Relaxed surfaces of TaRe2C2 (P63/mmc)

Miller indices refer to the conventional cell with roughly a = 2.9 Å, c = 15.5 Å. A slab's termination, or an adsorbate's site, needn't be the most stable one. Unless it was free, the lattice is the bulk crystal's, which may come from another functional.

A (10-10) slab (20 C, 20 Re and 10 Ta atoms), relaxed in r2SCAN:
50
Lattice="2.8869 0 0 0 15.9012 0 0 0 25.7341" pbc="T T F"
Ta 1.443 3.975 7.416
Re 1.443 1.113 7.62
Re 1.443 6.837 7.62
C 1.443 10.327 7.631
C 1.443 13.525 7.631
Ta 0 11.926 8.07
C 0 2.459 8.274
C 0 5.492 8.274
Re 0 9.074 8.305
Re 0 14.777 8.305
Ta 0 3.975 9.945
Re 0 1.126 9.966
Re 0 6.825 9.966
C 0 10.372 9.95
C 0 13.48 9.95
Ta 1.443 11.926 10.713
C 1.443 2.435 10.805
C 1.443 5.516 10.805
Re 1.443 9.052 10.78
Re 1.443 14.799 10.78
C 1.443 10.38 12.431
C 1.443 13.472 12.431
Re 1.443 1.102 12.471
Ta 1.443 3.975 12.479
Re 1.443 6.849 12.471
C 0 2.429 13.303
C 0 5.521 13.303
Re 0 9.053 13.263
Ta 0 11.926 13.255
Re 0 14.799 13.263
C 0 10.386 14.929
C 0 13.466 14.929
Re 0 1.102 14.954
Ta 0 3.975 15.021
Re 0 6.849 14.954
C 1.443 2.421 15.784
C 1.443 5.529 15.784
Re 1.443 9.076 15.768
Ta 1.443 11.926 15.789
Re 1.443 14.775 15.768
Re 1.443 1.124 17.429
Re 1.443 6.827 17.429
C 1.443 10.41 17.46
C 1.443 13.442 17.46
Ta 1.443 3.975 17.664
C 0 2.376 18.103
C 0 5.574 18.103
Re 0 9.064 18.114
Re 0 14.788 18.114
Ta 0 11.926 18.318

A (10-10) slab (36 C, 36 Re and 18 Ta atoms), relaxed in r2SCAN:
90
Lattice="2.8869 0 0 0 31.8024 0 0 0 25.7341" pbc="T T F"
Ta 1.443 3.997 7.43
Re 1.443 1.12 7.629
C 1.443 29.401 7.635
Re 1.443 6.878 7.669
C 1.443 10.359 7.733
C 1.443 26.16 7.659
C 1.443 13.58 7.761
Ta 0 27.805 8.093
Ta 0 11.943 8.211
C 0 2.475 8.27
C 0 5.514 8.291
Re 0 30.664 8.292
Re 0 9.102 8.39
Re 0 24.983 8.366
Re 0 14.755 8.463
Ta 0 19.882 9.816
C 0 26.283 9.927
Re 0 1.128 9.961
Ta 0 3.982 9.954
Re 0 6.839 10.002
C 0 13.455 10.036
Re 0 16.908 10.023
Re 0 22.839 9.971
C 0 29.385 9.95
C 0 10.391 10.058
C 1.443 18.349 10.499
C 1.443 21.419 10.539
Ta 1.443 27.837 10.714
C 1.443 2.436 10.804
C 1.443 5.519 10.823
Re 1.443 24.968 10.79
Re 1.443 30.706 10.777
Re 1.443 9.064 10.867
Ta 1.443 11.917 10.852
Re 1.443 14.768 10.874
Ta 1.443 19.88 12.301
Re 1.443 17.007 12.41
Re 1.443 22.748 12.38
C 1.443 26.298 12.432
C 1.443 29.382 12.432
Re 1.443 1.099 12.469
Ta 1.443 3.97 12.481
Re 1.443 6.844 12.495
C 1.443 10.39 12.559
C 1.443 13.441 12.565
C 0 18.361 13.169
C 0 21.412 13.175
Re 0 24.959 13.239
C 0 2.42 13.302
C 0 5.504 13.302
Re 0 14.795 13.324
Ta 0 27.832 13.253
Re 0 30.703 13.265
Re 0 9.055 13.354
Ta 0 11.922 13.433
Re 0 6.835 14.944
Re 0 17.034 14.86
Ta 0 19.885 14.882
Re 0 22.739 14.867
C 0 26.283 14.911
C 0 29.367 14.93
Re 0 1.096 14.957
Ta 0 3.966 15.02
C 0 10.384 15.195
C 0 13.454 15.235
Re 1.443 14.894 15.711
C 1.443 18.347 15.698
C 1.443 21.411 15.676
Re 1.443 24.964 15.732
C 1.443 2.418 15.784
C 1.443 5.52 15.807
Re 1.443 8.963 15.763
Ta 1.443 27.82 15.78
Re 1.443 30.675 15.773
Ta 1.443 11.921 15.918
Re 1.443 17.047 17.271
Re 1.443 22.7 17.344
Re 1.443 1.139 17.442
Re 1.443 6.82 17.368
C 1.443 26.288 17.443
Ta 1.443 19.86 17.523
C 1.443 29.328 17.465
Ta 1.443 3.997 17.641
C 0 18.222 17.973
C 0 21.443 18.001
C 0 2.401 18.099
C 0 5.642 18.075
Re 0 24.924 18.066
Re 0 30.682 18.105
Ta 0 27.805 18.304

A (10-10) slab with C4Re4 beyond the crystal's formula (40 C, 40 Re and 18 Ta atoms), relaxed in r2SCAN:
98
Lattice="5.7739 0 0 0 15.9012 0 0 0 25.7341" pbc="T T F"
Ta 1.444 3.975 7.527
Re 1.443 1.082 7.612
Re 1.443 6.869 7.612
C 1.444 10.327 7.637
C 4.331 10.333 7.637
C 1.444 13.525 7.637
C 4.331 13.519 7.637
Re 4.331 1.101 7.661
Re 4.331 6.85 7.661
Ta 0 11.926 8.078
Ta 2.887 11.926 8.083
C 0.048 2.406 8.261
C 2.84 2.405 8.26
C 0.048 5.545 8.261
C 2.84 5.545 8.26
Re 2.889 9.08 8.318
Re 5.772 9.081 8.317
Re 2.889 14.772 8.318
Re 5.772 14.771 8.317
Ta 0.012 3.975 9.876
Ta 2.876 3.975 9.875
Re 2.893 1.123 9.974
Re 5.769 1.123 9.973
Re 2.893 6.828 9.974
Re 5.769 6.828 9.973
C 2.889 10.375 9.962
C 5.773 10.373 9.961
C 2.889 13.477 9.962
C 5.773 13.478 9.961
Ta 1.443 11.926 10.729
Ta 4.332 11.926 10.726
C 1.444 2.445 10.796
C 4.331 2.451 10.783
C 1.444 5.505 10.796
C 4.331 5.5 10.783
Re 1.445 9.051 10.785
Re 4.33 9.056 10.793
Re 1.445 14.801 10.785
Re 4.33 14.796 10.793
Ta 4.33 3.975 12.447
C 1.445 10.383 12.439
C 4.329 10.384 12.441
C 1.445 13.469 12.439
C 4.329 13.467 12.441
Re 1.443 1.106 12.466
Re 4.33 1.102 12.469
Ta 1.444 3.975 12.459
Re 1.443 6.845 12.466
Re 4.33 6.849 12.469
C 2.888 2.434 13.293
C 5.772 2.432 13.295
C 2.888 5.517 13.293
C 5.772 5.519 13.295
Re 0 9.057 13.268
Re 2.887 9.052 13.265
Ta 0 11.926 13.275
Ta 2.887 11.926 13.287
Re 0 14.795 13.268
Re 2.887 14.8 13.265
Re 2.888 1.105 14.941
Re 5.773 1.101 14.949
Re 2.888 6.845 14.941
Re 5.773 6.85 14.949
C 0 10.396 14.938
C 0 13.456 14.938
Ta 0.001 3.975 15.005
Ta 2.886 3.975 15.008
C 2.887 10.401 14.951
C 2.887 13.451 14.951
C 1.445 2.423 15.773
C 4.329 2.424 15.772
C 1.445 5.528 15.773
C 4.329 5.527 15.772
Re 1.448 9.073 15.761
Re 4.325 9.073 15.761
Re 1.448 14.779 15.761
Re 4.325 14.779 15.761
Ta 1.432 11.926 15.858
Ta 4.341 11.926 15.859
Re 1.445 1.131 17.417
Re 4.329 1.129 17.417
Re 1.445 6.82 17.417
Re 4.329 6.821 17.417
C 1.395 10.357 17.473
C 4.378 10.356 17.474
C 1.395 13.495 17.473
C 4.378 13.496 17.474
Ta 1.443 3.975 17.656
Ta 4.33 3.975 17.651
C -0.001 2.377 18.098
C 2.887 2.382 18.097
C -0.001 5.574 18.098
C 2.887 5.568 18.097
Re 0 9.032 18.122
Re 2.886 9.052 18.073
Re 0 14.82 18.122
Re 2.886 14.8 18.073
Ta 0 11.926 18.208

A (10-10) slab with Re2 beyond the crystal's formula (32 C, 34 Re and 16 Ta atoms), relaxed in r2SCAN:
82
Lattice="2.8869 0 0 0 31.8024 0 0 0 26.5675" pbc="T T F"
Re 0 15.002 7.75
Ta 0 3.999 9.112
C 0 13.575 9.07
Ta 0 19.881 9.057
Re 0 16.963 9.23
Re 0 1.138 9.308
Re 0 6.85 9.333
Re 0 22.746 9.256
C 0 26.236 9.279
C 0 29.437 9.285
C 0 10.376 9.359
Ta 1.443 27.836 9.713
Ta 1.443 11.947 9.774
C 1.443 18.388 9.783
C 1.443 21.399 9.916
Re 1.443 24.979 9.946
C 1.443 2.484 9.961
C 1.443 5.501 9.974
Re 1.443 9.101 9.997
Re 1.443 30.689 9.96
Re 1.443 14.829 10.052
Re 1.443 1.141 11.644
Ta 1.443 3.986 11.65
C 1.443 13.453 11.613
Re 1.443 16.999 11.64
Ta 1.443 19.859 11.571
Re 1.443 22.715 11.605
C 1.443 26.278 11.594
C 1.443 29.382 11.6
Re 1.443 6.831 11.666
C 1.443 10.393 11.652
Ta 0 11.932 12.423
C 0 18.343 12.432
C 0 21.396 12.44
Re 0 24.952 12.402
Ta 0 27.828 12.359
Re 0 30.703 12.42
C 0 2.452 12.496
C 0 5.512 12.505
Re 0 9.067 12.461
Re 0 14.791 12.477
Re 0 1.1 14.148
C 0 10.406 14.127
C 0 13.459 14.136
Re 0 17.012 14.09
Ta 0 19.87 14.144
Re 0 22.736 14.107
C 0 26.29 14.062
C 0 29.35 14.071
Ta 0 3.974 14.208
Re 0 6.85 14.166
Re 1.443 14.803 14.927
C 1.443 21.409 14.916
Re 1.443 24.971 14.901
Ta 1.443 27.816 14.918
Re 1.443 30.661 14.924
C 1.443 2.42 14.967
C 1.443 5.525 14.974
Re 1.443 9.088 14.962
Ta 1.443 11.944 14.996
C 1.443 18.349 14.954
Re 1.443 16.974 16.515
Re 1.443 1.113 16.607
Re 1.443 6.824 16.621
Re 1.443 22.701 16.57
C 1.443 26.302 16.594
C 1.443 29.319 16.607
C 1.443 10.403 16.651
C 1.443 13.414 16.785
Ta 1.443 19.856 16.793
Ta 1.443 3.966 16.854
C 0 21.426 17.209
Re 0 24.952 17.235
C 0 2.366 17.282
C 0 5.567 17.289
Re 0 9.056 17.312
Re 0 14.839 17.337
Re 0 30.664 17.259
Ta 0 11.922 17.511
C 0 18.228 17.498
Ta 0 27.804 17.455
Re 0 16.8 18.817

A (10-10) slab with Re2Ta beyond the crystal's formula (38 C, 40 Re and 20 Ta atoms), relaxed in r2SCAN:
98
Lattice="5.7739 0 0 0 15.9012 0 0 0 25.7341" pbc="T T F"
Ta 1.444 3.938 7.368
Ta 4.33 4.003 7.487
Re 1.443 1.108 7.633
Re 4.33 1.102 7.624
Re 4.329 6.845 7.627
C 4.33 10.311 7.583
Re 1.444 6.924 7.652
C 1.443 13.439 7.652
C 4.33 13.492 7.679
Ta 2.93 11.925 8.138
Ta 5.73 11.926 8.137
C 2.892 2.456 8.272
C 5.769 2.455 8.271
C 0.013 5.497 8.253
C 2.874 5.498 8.256
Re 2.933 9.018 8.34
Re 5.728 9.019 8.339
Re 0.015 14.763 8.301
Re 2.872 14.763 8.301
Ta 0.004 3.976 9.945
Ta 2.883 3.976 9.947
C 0.009 10.394 9.9
C 2.878 10.393 9.9
Re 0 1.12 9.966
Re 2.887 1.12 9.966
Re 2.892 6.821 9.973
Re 5.769 6.821 9.971
C 2.889 13.48 9.959
C 5.772 13.481 9.96
Ta 1.443 11.921 10.722
Ta 4.33 11.926 10.736
C 1.443 2.432 10.804
C 4.331 2.434 10.804
C 1.444 5.514 10.799
C 4.329 5.507 10.814
Re 1.441 9.058 10.754
Re 4.333 9.057 10.76
Re 1.443 14.797 10.78
Re 4.331 14.801 10.787
C 1.443 10.374 12.426
C 4.331 10.369 12.422
C 1.442 13.475 12.434
C 4.332 13.475 12.439
Re 1.443 1.1 12.467
Re 4.331 1.102 12.469
Ta 1.443 3.974 12.472
Ta 4.331 3.974 12.476
Re 4.332 6.849 12.474
Re 1.442 6.85 12.468
C 0.001 2.427 13.3
C 2.886 2.426 13.295
C 0 5.527 13.308
C 2.886 5.532 13.312
Re 0.002 9.051 13.266
Re 2.885 9.052 13.26
Ta 0.001 11.927 13.263
Ta 2.886 11.927 13.258
Re 0.001 14.801 13.268
Re 2.886 14.799 13.265
Re 2.887 1.101 14.947
C 2.888 10.394 14.92
C 5.773 10.387 14.935
C 0.001 13.47 14.93
C 2.886 13.467 14.931
Re 0 1.104 14.954
Ta 0 3.981 15.012
Ta 2.887 3.975 14.998
Re 0.002 6.843 14.98
Re 2.884 6.844 14.974
C 1.446 2.421 15.775
C 4.328 2.421 15.775
C 1.434 5.507 15.834
C 4.339 5.509 15.834
Re 1.449 9.081 15.763
Re 4.326 9.081 15.761
Ta 1.44 11.925 15.789
Ta 4.334 11.926 15.787
Re 1.443 14.781 15.768
Re 4.331 14.781 15.768
Re 1.428 1.139 17.433
Re 4.345 1.139 17.433
Re 1.489 6.882 17.395
Re 4.284 6.883 17.394
C 1.43 10.404 17.481
C 4.344 10.404 17.479
C 1.449 13.446 17.463
C 4.325 13.446 17.462
Ta 1.487 3.976 17.597
Ta 4.287 3.976 17.596
C 2.887 2.409 18.056
C 0 2.462 18.082
Re 0 8.977 18.082
Re 2.888 9.056 18.107
Re 0 14.793 18.101
Re 2.887 14.799 18.11
C 2.887 5.59 18.151
Ta 2.888 11.898 18.247
Ta 5.773 11.964 18.366

A (10-10) slab with C2Re2 beyond the crystal's formula (38 C, 38 Re and 18 Ta atoms), relaxed in r2SCAN:
94
Lattice="2.8869 0 0 0 31.8024 0 0 0 25.7341" pbc="T T F"
Ta 1.443 4.012 7.443
Re 1.443 1.145 7.63
Re 1.443 22.76 7.599
C 1.443 26.241 7.6
C 1.443 29.443 7.623
Re 1.443 6.879 7.673
C 1.443 10.368 7.716
C 1.443 13.593 7.755
Ta 0 27.836 8.054
Ta 0 11.951 8.191
C 0 2.49 8.287
C 0 5.523 8.308
C 0 21.508 8.265
Re 0 24.988 8.285
Re 0 30.694 8.295
Re 0 9.109 8.373
Re 0 14.771 8.455
Ta 0 19.899 9.751
Re 0 22.765 9.934
C 0 26.29 9.919
C 0 29.4 9.939
Re 0 1.144 9.971
Ta 0 3.995 9.971
Re 0 6.848 10.013
C 0 10.397 10.035
C 0 13.468 10.026
Re 0 16.925 10.022
C 1.443 18.363 10.466
C 1.443 21.4 10.714
Re 1.443 24.967 10.748
Ta 1.443 27.843 10.694
C 1.443 2.447 10.819
C 1.443 5.531 10.841
Ta 1.443 11.926 10.827
Re 1.443 30.715 10.774
Re 1.443 9.07 10.853
Re 1.443 14.773 10.867
Ta 1.443 19.869 12.326
Re 1.443 17.004 12.411
Re 1.443 22.737 12.41
C 1.443 26.283 12.402
C 1.443 29.376 12.417
Re 1.443 1.104 12.477
Ta 1.443 3.978 12.501
Re 1.443 6.856 12.511
C 1.443 10.396 12.52
C 1.443 13.45 12.559
C 0 18.352 13.175
C 0 21.406 13.214
Re 0 24.946 13.223
Ta 0 27.824 13.233
C 0 2.426 13.317
C 0 5.52 13.332
Re 0 9.066 13.324
Re 0 14.798 13.323
Re 0 30.699 13.257
Ta 0 11.933 13.408
Re 0 17.029 14.867
Ta 0 19.876 14.907
Re 0 22.732 14.881
C 0 26.271 14.893
C 0 29.355 14.915
Re 0 1.088 14.961
Ta 0 3.96 15.04
Re 0 6.835 14.986
C 0 10.403 15.021
C 0 13.44 15.268
Re 1.443 14.877 15.712
C 1.443 18.334 15.708
C 1.443 21.406 15.699
Re 1.443 24.954 15.721
C 1.443 2.402 15.795
C 1.443 5.513 15.815
Re 1.443 9.038 15.8
Ta 1.443 27.807 15.763
Re 1.443 30.658 15.764
Ta 1.443 11.903 15.983
Re 1.443 17.032 17.28
Re 1.443 1.108 17.44
Re 1.443 6.814 17.449
Re 1.443 22.694 17.361
C 1.443 26.28 17.426
C 1.443 29.312 17.447
C 1.443 10.294 17.469
Ta 1.443 19.851 17.543
Ta 1.443 3.966 17.68
C 0 18.209 17.979
C 0 21.434 18.018
C 0 2.359 18.111
C 0 5.561 18.134
Re 0 9.043 18.135
Re 0 24.923 18.061
Re 0 30.657 18.105
Ta 0 27.791 18.291

A (10-10) slab with Re4 beyond the crystal's formula (36 C, 40 Re and 18 Ta atoms), relaxed in r2SCAN:
94
Lattice="2.8869 0 0 0 31.8024 0 0 0 25.7341" pbc="T T F"
Ta 1.443 19.896 7.438
Ta 1.443 3.955 7.459
Re 1.443 6.83 7.647
C 1.443 10.325 7.637
C 1.443 13.527 7.633
Re 1.443 17.016 7.623
Re 1.443 22.82 7.642
Re 1.443 1.046 7.66
Ta 0 11.925 8.07
C 0 21.415 8.231
C 0 2.447 8.259
C 0 5.477 8.288
Re 0 9.071 8.311
Re 0 14.78 8.306
C 0 18.369 8.266
Re 0 24.817 8.413
Re 0 30.848 8.418
C 0 26.199 9.901
C 0 29.461 9.904
Re 0 1.109 9.997
Ta 0 3.964 9.984
Re 0 6.815 9.981
C 0 10.367 9.954
C 0 13.481 9.951
Re 0 17.032 9.964
Ta 0 19.892 9.95
Re 0 22.752 9.98
Ta 1.443 27.828 10.544
Ta 1.443 11.926 10.711
C 1.443 2.449 10.831
C 1.443 5.501 10.832
Re 1.443 9.047 10.785
Re 1.443 14.801 10.78
C 1.443 18.342 10.805
C 1.443 21.414 10.804
Re 1.443 24.945 10.818
Re 1.443 30.713 10.823
C 1.443 10.379 12.429
C 1.443 13.472 12.43
C 1.443 26.305 12.391
C 1.443 29.35 12.391
Re 1.443 1.121 12.473
Re 1.443 6.838 12.475
Re 1.443 17.004 12.47
Ta 1.443 19.876 12.48
Re 1.443 22.743 12.468
Ta 1.443 3.978 12.551
Ta 0 27.824 13.183
C 0 2.453 13.343
C 0 5.498 13.344
Re 0 9.06 13.266
Ta 0 11.927 13.254
Re 0 14.798 13.264
C 0 18.33 13.304
C 0 21.424 13.305
Re 0 24.964 13.259
Re 0 30.681 13.261
Re 0 1.089 14.911
Re 0 6.857 14.916
C 0 10.388 14.93
C 0 13.461 14.929
Re 0 22.755 14.949
C 0 26.301 14.903
C 0 29.353 14.903
Re 0 17.001 14.954
Ta 0 19.876 15.023
Ta 0 3.974 15.19
Re 1.443 30.693 15.737
C 1.443 2.341 15.83
C 1.443 5.603 15.833
Re 1.443 9.051 15.754
Ta 1.443 11.91 15.784
Re 1.443 14.77 15.77
C 1.443 18.321 15.784
C 1.443 21.435 15.78
Re 1.443 24.988 15.753
Ta 1.443 27.839 15.751
Re 1.443 0.954 17.316
Re 1.443 6.986 17.321
Re 1.443 17.023 17.428
Re 1.443 22.731 17.423
C 1.443 26.325 17.446
C 1.443 10.388 17.503
C 1.443 13.433 17.468
C 1.443 29.355 17.475
Ta 1.443 19.877 17.664
Re 0 8.983 18.092
Re 0 14.786 18.111
C 0 18.276 18.101
C 0 21.477 18.097
Re 0 24.973 18.087
Re 0 30.756 18.074
Ta 0 11.906 18.296
Ta 0 27.847 18.275

A (10-10) slab with C2Re4 beyond the crystal's formula (38 C, 40 Re and 18 Ta atoms), relaxed in r2SCAN:
96
Lattice="5.7739 0 0 0 15.9012 0 0 0 25.7341" pbc="T T F"
Ta 1.445 3.98 7.532
Re 1.443 1.072 7.617
Re 1.444 6.941 7.647
C 4.33 10.317 7.583
Re 4.331 1.092 7.667
Re 4.329 6.844 7.672
C 1.444 13.446 7.663
C 4.331 13.48 7.675
Ta 5.733 11.922 8.147
Ta 2.93 11.923 8.152
C 0.049 2.404 8.255
C 2.84 2.404 8.254
C 0.057 5.552 8.255
C 2.833 5.553 8.259
Re 2.945 9.025 8.349
Re 5.719 9.026 8.348
Re 0.007 14.752 8.311
Re 2.882 14.754 8.313
Ta 0.012 3.977 9.873
Ta 2.876 3.976 9.875
C 0.01 10.396 9.914
C 2.879 10.395 9.915
Re 2.893 1.116 9.97
Re 5.769 1.116 9.969
Re 2.895 6.824 9.984
Re 5.766 6.826 9.981
C 2.89 13.475 9.97
C 5.771 13.476 9.97
Ta 1.442 11.921 10.74
C 1.443 2.441 10.792
C 4.332 2.446 10.778
C 1.444 5.502 10.79
C 4.329 5.492 10.788
Re 1.443 9.061 10.758
Re 4.333 9.061 10.773
Ta 4.332 11.926 10.754
Re 1.445 14.798 10.785
Re 4.329 14.797 10.797
Ta 1.442 3.974 12.449
Ta 4.332 3.973 12.441
C 1.446 10.377 12.437
C 4.33 10.375 12.434
C 1.443 13.473 12.443
C 4.33 13.471 12.449
Re 1.443 1.104 12.461
Re 4.33 1.102 12.467
Re 1.442 6.847 12.463
Re 4.331 6.849 12.474
C 0 2.428 13.291
C 2.887 2.43 13.285
C 2.887 5.526 13.3
C 5.772 5.524 13.297
Re 0.001 9.054 13.271
Re 2.887 9.052 13.26
Ta 0.002 11.927 13.285
Ta 2.885 11.928 13.293
Re 0 14.798 13.273
Re 2.887 14.8 13.268
Re 2.888 1.105 14.937
Re 5.773 1.103 14.949
C 0 10.399 14.944
C 2.888 10.409 14.946
C 0 13.46 14.942
Ta 0.001 3.98 14.994
Ta 2.886 3.975 14.98
Re 0.001 6.841 14.976
Re 2.885 6.84 14.961
C 2.886 13.456 14.956
Re 4.323 9.077 15.75
C 1.446 2.425 15.764
C 4.327 2.426 15.764
C 1.433 5.506 15.821
C 4.338 5.507 15.819
Re 1.452 9.075 15.753
Re 1.448 14.785 15.765
Re 4.324 14.785 15.764
Ta 1.432 11.924 15.861
Ta 4.341 11.925 15.859
Re 1.436 1.149 17.423
Re 4.336 1.147 17.421
Re 1.499 6.875 17.386
Re 4.273 6.876 17.385
C 1.386 10.349 17.479
C 4.384 10.348 17.476
C 1.395 13.497 17.479
C 4.377 13.498 17.48
Ta 1.484 3.979 17.587
Ta 4.288 3.978 17.582
C 2.886 2.421 18.059
C 5.773 2.455 18.071
Re 5.773 8.96 18.087
Re 2.888 9.058 18.062
Re 0 14.829 18.117
Re 2.886 14.809 18.067
C 2.887 5.584 18.151
Ta 5.772 11.921 18.202

A (10-10) slab with C2Re4 beyond the crystal's formula (34 C, 36 Re and 16 Ta atoms), relaxed in r2SCAN:
86
Lattice="2.8869 0 0 0 31.8024 0 0 0 28.2342" pbc="T T F"
Re 1.443 1.137 7.73
C 0 2.373 8.359
Re 0 30.858 8.452
Ta 0 3.956 9.86
Ta 0 19.893 9.945
C 0 29.483 9.909
Re 0 1.1 10.034
Re 0 6.845 10.092
C 0 10.339 10.111
C 0 13.538 10.119
Re 0 17.038 10.14
Re 0 22.752 10.167
C 0 26.275 10.18
Ta 1.443 11.938 10.549
Ta 1.443 27.85 10.579
C 1.443 5.484 10.711
C 1.443 2.473 10.817
Re 1.443 9.085 10.776
Re 1.443 14.789 10.794
C 1.443 18.382 10.795
C 1.443 21.397 10.801
Re 1.443 24.995 10.823
Re 1.443 30.726 10.84
Ta 1.443 3.976 12.448
Re 1.443 6.811 12.432
C 1.443 10.378 12.425
C 1.443 13.482 12.434
C 1.443 29.354 12.416
Re 1.443 1.125 12.5
Re 1.443 17.041 12.477
Ta 1.443 19.886 12.483
Re 1.443 22.728 12.495
C 1.443 26.279 12.478
Re 0 9.05 13.235
Ta 0 11.927 13.194
Ta 0 27.828 13.22
C 0 2.447 13.318
C 0 5.505 13.283
Re 0 14.802 13.254
C 0 18.353 13.329
C 0 21.411 13.34
Re 0 24.957 13.288
Re 0 30.694 13.286
Re 0 1.109 14.949
Re 0 6.846 14.946
C 0 10.392 14.894
C 0 13.45 14.905
C 0 29.356 14.917
Ta 0 3.975 15.014
Re 0 17.001 14.98
Ta 0 19.875 15.041
Re 0 22.752 15
C 0 26.297 14.951
Re 1.443 9.074 15.739
Re 1.443 30.677 15.734
C 1.443 2.448 15.818
C 1.443 5.524 15.756
Ta 1.443 11.917 15.751
Re 1.443 14.761 15.757
C 1.443 18.321 15.801
C 1.443 21.424 15.809
Re 1.443 24.991 15.803
Ta 1.443 27.826 15.786
Re 1.443 1.077 17.394
Re 1.443 6.808 17.411
C 1.443 10.406 17.433
C 1.443 13.42 17.439
Re 1.443 17.013 17.44
C 1.443 29.329 17.417
Re 1.443 22.718 17.458
C 1.443 26.319 17.524
Ta 1.443 3.953 17.655
Ta 1.443 19.865 17.685
C 0 5.527 18.055
Re 0 9.05 18.068
Re 0 14.764 18.095
C 0 18.264 18.115
C 0 21.464 18.124
Re 0 24.957 18.142
Re 0 30.703 18.2
C 0 2.319 18.325
Ta 0 11.909 18.29
Ta 0 27.846 18.374
Re 0 0.944 19.783
C 0 29.43 19.875
Re 1.443 30.666 20.505

A (10-10) slab with Re2 beyond the crystal's formula (16 C, 18 Re and 8 Ta atoms), relaxed in r2SCAN:
42
Lattice="2.8869 0 0 0 15.9012 0 0 0 26.5675" pbc="T T F"
Re 0 15.02 7.748
Ta 0 4.002 9.072
C 0 13.586 9.063
Re 0 1.077 9.233
Re 0 6.867 9.286
C 0 10.382 9.344
C 1.443 2.503 9.788
Ta 1.443 11.954 9.762
C 1.443 5.514 9.936
Re 1.443 9.103 9.979
Re 1.443 14.839 10.048
Re 1.443 1.105 11.644
Ta 1.443 3.968 11.586
Re 1.443 6.828 11.631
C 1.443 10.394 11.636
C 1.443 13.457 11.605
C 0 2.447 12.44
Re 0 9.065 12.438
Ta 0 11.933 12.41
C 0 5.504 12.458
Re 0 14.793 12.474
Re 0 1.108 14.093
Re 0 6.836 14.129
C 0 10.397 14.11
C 0 13.454 14.128
Ta 0 3.968 14.158
C 1.443 5.507 14.932
Re 1.443 9.073 14.936
Re 1.443 14.797 14.924
C 1.443 2.444 14.963
Ta 1.443 11.933 14.982
Re 1.443 1.063 16.519
Re 1.443 6.798 16.589
C 1.443 10.387 16.631
Ta 1.443 3.947 16.806
C 1.443 13.398 16.779
C 0 5.519 17.224
Re 0 9.034 17.282
Re 0 14.824 17.334
C 0 2.315 17.504
Ta 0 11.899 17.496
Re 0 0.882 18.819

A (10-10) slab with Re4Ta2 beyond the crystal's formula (36 C, 40 Re and 20 Ta atoms), relaxed in r2SCAN:
96
Lattice="5.7739 0 0 0 15.9012 0 0 0 25.7341" pbc="T T F"
Ta 1.444 3.975 7.386
Ta 4.33 3.975 7.494
Re 4.328 1.108 7.634
Re 4.328 6.843 7.634
C 4.33 10.334 7.594
C 4.33 13.518 7.594
Re 1.444 1.021 7.661
Re 1.444 6.929 7.661
Ta 2.96 11.926 8.175
Ta 5.701 11.926 8.172
C 0.009 2.453 8.261
C 2.877 2.453 8.265
C 0.009 5.497 8.261
C 2.877 5.498 8.265
Re 2.935 9.023 8.34
Re 5.726 9.026 8.339
Re 2.935 14.829 8.34
Re 5.726 14.826 8.339
Ta 0.005 3.975 9.949
C 0.012 10.393 9.911
C 2.875 10.391 9.911
C 0.012 13.458 9.911
C 2.875 13.46 9.911
Re 2.896 1.128 9.976
Re 5.764 1.128 9.973
Ta 2.881 3.975 9.952
Re 2.896 6.822 9.976
Re 5.764 6.822 9.973
Ta 1.442 11.926 10.714
Ta 4.331 11.926 10.744
C 1.443 2.433 10.802
C 4.33 2.443 10.816
C 1.443 5.518 10.802
C 4.33 5.507 10.816
Re 1.441 9.058 10.755
Re 4.333 9.059 10.771
Re 1.441 14.794 10.755
Re 4.333 14.792 10.771
C 1.443 10.372 12.427
C 4.332 10.372 12.427
C 1.443 13.48 12.427
C 4.332 13.48 12.427
Re 1.441 1.099 12.468
Re 4.332 1.101 12.474
Ta 1.44 3.975 12.474
Ta 4.333 3.975 12.48
Re 4.332 6.849 12.474
Re 1.441 6.851 12.468
C 0.001 2.421 13.307
C 2.885 2.421 13.307
C 0.001 5.529 13.307
C 2.885 5.529 13.307
Re 0.003 9.05 13.266
Re 2.885 9.052 13.26
Ta 0.003 11.926 13.26
Ta 2.884 11.926 13.254
Re 0.003 14.802 13.266
Re 2.885 14.8 13.26
C 0 10.383 14.932
C 2.887 10.394 14.918
C 0 13.469 14.932
C 2.887 13.458 14.918
Re 0.003 1.108 14.979
Re 2.884 1.109 14.963
Ta 0.001 3.975 15.02
Ta 2.887 3.975 14.99
Re 0.003 6.843 14.979
Re 2.884 6.842 14.963
C 1.431 2.443 15.823
C 4.343 2.441 15.823
C 1.431 5.508 15.823
C 4.343 5.51 15.823
Re 1.453 9.079 15.761
Re 4.321 9.079 15.758
Ta 1.438 11.926 15.785
Ta 4.337 11.926 15.782
Re 1.453 14.773 15.761
Re 4.321 14.773 15.758
Re 1.491 1.075 17.395
Re 4.283 1.073 17.394
Re 1.491 6.875 17.395
Re 4.283 6.878 17.394
C 1.434 10.404 17.473
C 4.341 10.404 17.469
C 1.434 13.448 17.473
C 4.341 13.448 17.469
Ta 1.517 3.975 17.562
Ta 4.257 3.975 17.559
C 2.887 2.383 18.14
C 2.887 5.567 18.14
Re -0.001 8.972 18.073
Re 2.889 9.058 18.1
Re 2.889 14.793 18.1
Re -0.001 14.88 18.073
Ta 2.888 11.926 18.24
Ta 5.773 11.926 18.348
